Relaxed structures from a DFT study of an adlayer of PF3 on Ru/Si-terminated CsCl-type RuSi(110)

They can include metastable forms and reference structures, such as a clean host or a free molecule. Learned potentials proposed many of the starting structures, and made any amorphous part.

A slab (F21P7Ru32Si32), relaxed in rev-vdW-DF2 with the first 32 atoms held:
92
Lattice="10.1525 0 0 -3.3842 9.5719 0 0 0 22.5" pbc="T T F"
Ru 0.846 1.196 6
Si 3.384 1.196 6
Ru 5.922 1.196 6
Si 8.46 1.196 6
Si 0 3.59 6
Ru 2.538 3.59 6
Si 5.076 3.59 6
Ru 7.614 3.59 6
Ru -0.846 5.982 6
Si 1.692 5.982 6
Ru 4.23 5.982 6
Si 6.768 5.982 6
Si -1.692 8.375 6
Ru 0.846 8.375 6
Si 3.384 8.375 6
Ru 5.922 8.375 6
Si 0 0 8.072
Ru 2.538 0 8.072
Si 5.076 0 8.072
Ru 7.614 0 8.072
Ru -0.846 2.393 8.072
Si 1.692 2.393 8.072
Ru 4.23 2.393 8.072
Si 6.768 2.393 8.072
Si -1.692 4.786 8.072
Ru 0.846 4.786 8.072
Si 3.384 4.786 8.072
Ru 5.922 4.786 8.072
Ru -2.538 7.179 8.072
Si 0 7.179 8.072
Ru 2.538 7.179 8.072
Si 5.076 7.179 8.072
Si 3.394 1.203 10.129
Ru 5.93 1.192 10.073
Ru 2.535 3.59 10.075
Si 5.07 3.573 10.145
Ru 0.842 1.198 10.172
Si 8.457 1.174 10.155
Si 0.004 3.615 10.161
Ru 7.618 3.595 10.172
Ru -0.915 6.03 10.158
Si 1.671 5.971 10.155
Ru 4.228 5.98 10.173
Si 6.756 5.977 10.194
Ru 5.976 8.336 10.156
Si -1.694 8.384 10.192
Ru 0.849 8.364 10.167
Si 3.406 8.39 10.158
Ru 7.627 0.002 12.099
Ru 4.232 2.369 12.06
Ru 0.85 4.794 12.088
Si -0.003 0.051 12.236
Si 6.798 2.326 12.168
Si 1.713 2.427 12.192
Si -1.699 4.838 12.234
Si 3.343 4.755 12.183
Si -0.035 7.16 12.243
Si 5.037 7.164 12.217
Si 1.758 9.566 12.168
Ru 2.588 0.038 12.322
Ru -0.817 2.448 12.335
Ru 2.509 7.16 12.338
Ru 5.872 4.694 12.355
Ru 7.575 7.197 12.393
P 3.067 0.289 14.491
P -0.68 2.811 14.519
P 5.624 3.999 14.48
P 2.431 6.945 14.54
P 7.151 7.485 14.576
F 4.509 0.81 14.902
F 6.382 2.68 14.958
F 4.189 3.515 14.953
F 0.699 3.264 15.136
F 5.683 7.267 15.117
F 8.643 3.996 15.17
F 1.114 6.378 15.199
F -2.871 8.922 15.231
F 3.413 5.976 15.302
F 2.28 1.264 15.44
F -0.295 8.601 15.441
F 2.655 8.198 15.463
F 9.103 1.691 15.555
F -2.227 6.678 15.681
F 5.971 4.828 15.772
F 6.837 0.747 17.439
F -0.167 4.995 17.741
F 4.563 0.232 17.994
P 5.553 1.486 18.022
F 7.98 3.74 18.126
P -1.511 5.122 18.585
F 5.944 1.405 19.564
F -0.933 4.618 19.978
